Relaxed surfaces of YKTe4Cd2 (P-3m1)

Miller indices refer to the conventional cell with roughly a = 4.5 Å, c = 15.9 Å. A slab's termination, or an adsorbate's site, needn't be the most stable one. Unless it was free, the lattice is the bulk crystal's, which may come from another functional.

A (01-12) slab (6 Cd, 3 K, 12 Te and 3 Y atoms), relaxed in r2SCAN+rVV10 with the first 8 atoms held:
24
Lattice="4.526 0 0 0 17.6197 0 0 0 24.1972" pbc="T T F"
Cd 0 6.307 11.29
Te 0 17.309 11.66
Te 2.263 7.875 11.97
Y 2.263 1.744 12.099
K 0 10.554 12.099
Te 2.263 13.232 12.227
Te 0 3.798 12.537
Cd 0 14.8 12.907
Te 2.263 15.56 7.979
Te 0 6.124 8.382
K 2.263 8.979 8.522
Cd 2.263 4.578 8.617
Te 0 11.489 8.66
Y 0 17.312 8.711
Te 2.263 1.881 8.962
Cd 2.263 12.983 9.319
Cd 2.263 8.125 14.878
Te 2.263 1.607 15.236
Y 0 3.796 15.486
Te 0 9.619 15.537
Cd 2.263 16.529 15.58
K 2.263 12.128 15.675
Te 0 14.984 15.815
Te 2.263 5.547 16.218

A (0001) slab (4 Cd, 2 K, 8 Te and 2 Y atoms), relaxed in r2SCAN+rVV10:
16
Lattice="4.526 0 0 0 7.8393 0 0 0 31.3396" pbc="T T F"
K 0 7.725 8.218
Te 0 2.634 10.011
Te 2.263 6.488 10.22
Cd 2.263 1.365 11.173
Cd 0 5.133 11.271
Te 2.263 1.329 13.994
Te 0 5.207 14.056
Y 0 0.023 15.636
Y 2.263 3.896 15.703
Te 0 2.59 17.346
Te 2.263 6.552 17.284
Cd 2.263 6.626 20.069
Cd 0 2.554 20.166
Te 0 5.271 21.12
Te 2.263 1.286 21.328
K 2.263 4.034 23.122

A (01-13) slab (8 Cd, 4 K, 16 Te and 4 Y atoms), relaxed in r2SCAN+rVV10 with the first 14 atoms held:
32
Lattice="4.526 0 0 -2.263 19.6792 0 0 0 26.9767" pbc="T T F"
Y 0 17.337 10.988
Te 2.263 19.437 11.053
Te 0 11.327 12.208
Cd 2.263 4.346 12.521
K 2.263 8.669 12.559
Cd 2.263 12.991 12.597
Te 0 6.01 12.911
Y 0 0 14.131
Te 0 17.58 14.066
Te 2.263 2.1 14.196
Te 2.263 13.669 15.351
Cd 0 6.688 15.664
K 0 11.011 15.702
Cd 0 15.333 15.74
Te 0 13.07 7.88
Te 0 17.143 8.044
Y 2.263 15.014 8.257
K 0 6.585 9.037
Te 2.263 9.005 9.097
Cd 0 10.663 9.302
Te 2.263 3.801 9.698
Cd 0 2.272 10.068
Te 2.263 15.374 11.248
Te 2.263 8.345 16.054
Y 2.263 2.674 17.069
Te 0 0.542 17.311
Te 0 4.564 17.56
Cd 2.263 17.6 18.002
Cd 2.263 9.63 18.485
Te 0 16.122 18.555
K 2.263 13.428 18.912
Te 0 10.824 19.485

A (01-14) slab (8 Cd, 4 K, 16 Te and 4 Y atoms), relaxed in r2SCAN+rVV10 with the first 16 atoms held:
32
Lattice="4.526 0 0 0 22.2445 0 0 0 25.3487" pbc="T T F"
Te 0 10.941 10.561
Cd 2.263 12.644 10.711
Te 0 21.569 11.052
K 2.263 8.36 11.284
Y 2.263 19.482 11.284
Te 0 17.394 11.517
Cd 2.263 4.075 11.857
Te 0 5.778 12.008
Te 2.263 13.704 13.341
Cd 0 15.407 13.491
Te 2.263 2.088 13.832
Y 0 0 14.065
K 0 11.122 14.065
Te 2.263 20.157 14.297
Cd 0 6.838 14.638
Te 2.263 8.54 14.788
Te 2.263 8.106 7.461
K 0 5.636 8.327
Cd 0 9.42 8.281
Te 2.263 18.728 8.342
Te 2.263 14.591 8.688
Y 0 16.647 8.677
Te 2.263 3.096 9.106
Cd 0 1.671 9.747
Cd 2.263 17.811 15.602
Te 0 16.385 16.243
Y 2.263 2.834 16.671
Te 0 4.891 16.661
Te 0 0.753 17.006
K 2.263 13.846 17.022
Cd 2.263 10.062 17.067
Te 0 11.376 17.888

A (11-20) slab (10 Cd, 5 K, 20 Te and 5 Y atoms), relaxed in r2SCAN+rVV10:
40
Lattice="7.8393 0 0 0 15.7796 0 0 0 24.6121" pbc="T T F"
K 0 7.89 7.543
Te 2.492 1.484 7.638
Te 5.246 5.432 7.574
Te 2.594 10.348 7.574
Te 5.347 14.296 7.638
Y 0 0 8.29
Cd 3.004 4.085 8.381
Cd 4.836 11.694 8.381
K 3.92 7.89 9.768
Cd 6.423 4.648 9.949
Cd 1.417 11.132 9.949
Y 3.92 0 9.958
Te 1.268 5.581 9.998
Te 6.571 10.198 9.998
Te 6.461 1.757 10.188
Te 1.379 14.023 10.188
Y 0 0 12.306
Te 2.635 1.653 12.306
Cd 2.554 4.492 12.306
Te 5.163 5.621 12.306
K 0 7.89 12.306
Te 2.676 10.159 12.306
Cd 5.286 11.288 12.306
Te 5.204 14.126 12.306
Te 6.461 1.757 14.424
Te 1.379 14.023 14.424
Te 1.268 5.581 14.614
Te 6.571 10.198 14.614
Y 3.92 0 14.654
Cd 6.423 4.648 14.663
Cd 1.417 11.132 14.663
K 3.92 7.89 14.844
Cd 3.004 4.085 16.231
Cd 4.836 11.694 16.231
Y 0 0 16.322
Te 2.492 1.484 16.974
Te 5.246 5.432 17.038
Te 2.594 10.348 17.038
Te 5.347 14.296 16.974
K 0 7.89 17.069

A (11-22) slab (10 Cd, 5 K, 20 Te and 5 Y atoms), relaxed in r2SCAN+rVV10:
40
Lattice="7.8393 0 0 0 16.4159 0 0 0 27.3207" pbc="T T F"
Te 2.693 10.029 7.576
Cd 4.909 11.102 8.715
Te 5.391 13.829 8.784
K 4.036 7.143 8.987
Te 2.533 0.25 9.557
Y 0.025 15.07 9.815
Te 6.643 9.232 9.887
Cd 1.469 10.158 10.017
Te 5.147 4.099 10.682
Cd 2.928 2.5 11.064
Te 1.392 12.845 11.139
K 7.798 6.322 11.381
Y 3.943 14.575 11.406
Te 2.701 8.544 12.048
Te 6.468 16.229 12.126
Cd 5.338 9.639 12.343
Cd 6.388 2.638 12.74
Te 1.235 3.504 13.036
Te 5.204 12.336 13.211
K 3.92 5.712 13.66
Y 0 13.92 13.66
Te 2.635 15.504 14.109
Te 6.604 7.921 14.285
Cd 1.451 8.787 14.581
Cd 2.501 1.785 14.978
Te 1.371 11.612 15.195
Te 5.139 2.88 15.272
K 0.042 5.102 15.94
Y 3.897 13.265 15.915
Te 6.448 14.996 16.182
Cd 4.911 8.924 16.257
Te 2.692 7.326 16.638
Cd 6.37 1.266 17.304
Te 1.197 2.193 17.433
Y 7.814 12.771 17.505
Te 5.306 11.174 17.764
K 3.803 4.281 18.334
Te 2.449 14.011 18.537
Cd 2.931 0.323 18.605
Te 5.146 1.395 19.744

A (11-21) slab (20 Cd, 10 K, 40 Te and 10 Y atoms), relaxed in r2SCAN+rVV10:
80
Lattice="15.6787 0 0 3.9197 15.9411 0 0 0 26.7605" pbc="T T F"
K 15.907 7.996 7.675
Te 10.523 10.335 7.875
Te 2.691 10.286 7.954
Te 5.322 14.216 8.527
Te 13.221 14.261 8.537
Te 6.395 1.166 8.946
Cd 4.942 11.522 8.934
Cd 12.7 11.576 8.895
Te 14.284 1.212 8.966
Y 7.828 15.556 9.405
Y 15.695 15.608 9.43
Te 9.09 5.048 9.497
Te 16.921 5.158 9.491
K 4.024 7.498 9.732
K 11.528 7.547 9.734
Cd 6.858 3.606 10.117
Cd 14.67 3.668 10.127
Te 6.617 9.797 10.307
Te 14.413 9.8 10.266
Cd 9.284 10.737 10.289
Cd 17.101 10.721 10.38
Te 9.218 13.561 11.032
Te 17.06 13.551 11.014
Y 3.923 15.32 11.065
Y 11.761 15.332 11.052
Te 2.531 1.113 11.526
Te 10.387 1.086 11.581
Cd 2.474 4.004 11.744
Cd 10.319 3.982 11.729
Te 5.151 4.889 11.927
Te 12.985 4.951 11.921
K 7.88 7.107 12.107
K 15.702 7.165 12.169
Te 10.52 9.452 12.539
Te 2.734 9.437 12.56
Cd 5.379 10.549 12.721
Cd 13.138 10.534 12.709
Te 13.037 13.339 13.132
Te 5.212 13.355 13.144
Y 7.838 15.004 13.374
Y 15.68 14.951 13.386
Te 6.561 0.675 13.628
Te 14.386 0.659 13.617
Cd 14.22 3.465 14.039
Cd 6.46 3.48 14.051
Te 1.186 4.576 14.2
Te 9.078 4.562 14.222
K 3.896 6.848 14.592
K 11.718 6.906 14.653
Te 6.614 9.062 14.84
Te 14.447 9.125 14.833
Cd 9.28 10.031 15.031
Cd 17.125 10.01 15.016
Te 9.212 12.927 15.179
Te 17.068 12.9 15.235
Te 2.539 0.462 15.747
Te 10.381 0.452 15.729
Y 3.916 14.634 15.696
Y 11.757 14.622 15.709
Cd 2.497 3.292 16.38
Cd 10.314 3.277 16.471
Te 5.185 4.213 16.495
Te 12.981 4.216 16.454
Cd 4.928 10.345 16.634
Cd 12.741 10.407 16.644
K 8.071 6.466 17.027
K 15.574 6.515 17.029
Te 2.678 8.856 17.27
Te 10.508 8.966 17.263
Y 7.823 14.347 17.331
Y 15.69 14.398 17.355
Cd 14.656 2.491 17.826
Te 5.314 12.801 17.794
Te 13.203 12.848 17.815
Cd 6.898 2.437 17.865
Te 10.297 15.694 18.223
Te 18.196 15.738 18.234
Te 1.229 3.728 18.806
Te 9.075 3.678 18.886
K 3.691 6.017 19.085
